Crystal record: Ba2Mg4NiPt (Pm)

Ba2Mg4NiPt was built from BaMg2Pt (Cmcm; itself a constructed crystal) by making a 1 + 1 superlattice of Pt and Co (001) planes (on the ordered crystal's own axes), then rearranging the Co and Pt atoms into a pattern of space group Pm, then replacing Co by Ni.

The geometry is from PBEsol (420 eV cutoff) under symmetry constraints. Single-point runs followed with the hybrid HSE06. Values from the machine-learned potential MACE-MPA-0 follow a separate relaxation.

Computing times, on virtual CPUs of a shared AMD EPYC server
Method | k-points | One run
PBEsol | 4×4×4 | 2.3 min on 6 CPUs
r2SCAN | 4×4×4 | 1.9 min on 6 CPUs
HSE06 | 4×4×4 | 4.3 min on 16 CPUs
HSEsol | 4×4×4 | 3.4 min on 16 CPUs
MACE-MPA-0 | n/a | under 1 s on 1 CPU
One run is the wall time to compute the 24-atom cell from scratch, at fixed geometry with those k-points, plus any analysis of its bands, orbitals and charges, which differs between methods.

The properties listed below are for a state with no moment on Ni. HSE06 tends to make a metal's bands too wide and its moments too large, so a GGA is often nearer to measurement. The density of states is a broadened average over interpolated bands, and can be 20% or more from the value at the Fermi level itself.

The crystal is monoclinic, Pm (No. 6), with a = 8.674 Å, b = 8.131 Å, c = 8.675 Å, β = 98.0°. Its sites are Mg 2c (0.326, 0.312, 0.323), 2c (0.660, 0.313, 0.994), 2c (0.992, 0.313, 0.660), 2c (0.335, 0.189, 0.004), 2c (0.671, 0.190, 0.672), 2c (0.004, 0.188, 0.334); Ba 1b (0.047, 1/2, 0.046), 1b (0.384, 1/2, 0.716), 1b (0.713, 1/2, 0.381), 1a (0.612, 0, 0.280), 1a (0.949, 0, 0.949), 1a (0.280, 0, 0.612); Ni 1b (0.442, 1/2, 0.107), 1b (0.774, 1/2, 0.775), 1a (0.221, 0, 0.221); Pt 1b (0.104, 1/2, 0.438), 1a (0.557, 0, 0.892), 1a (0.892, 0, 0.557).

Method | Formation energy (eV/atom) | Volume per atom (Å³) | Density of states within 0.4 eV of E_F (states/eV per atom)
PBEsol | −0.315 | 25.24 | 0.59
HSE06 | n/a | n/a | 0.48
MACE-MPA-0 | −0.334 | 26.92 | n/a

It has no band gap in PBEsol. It has none in HSE06 or HSEsol either.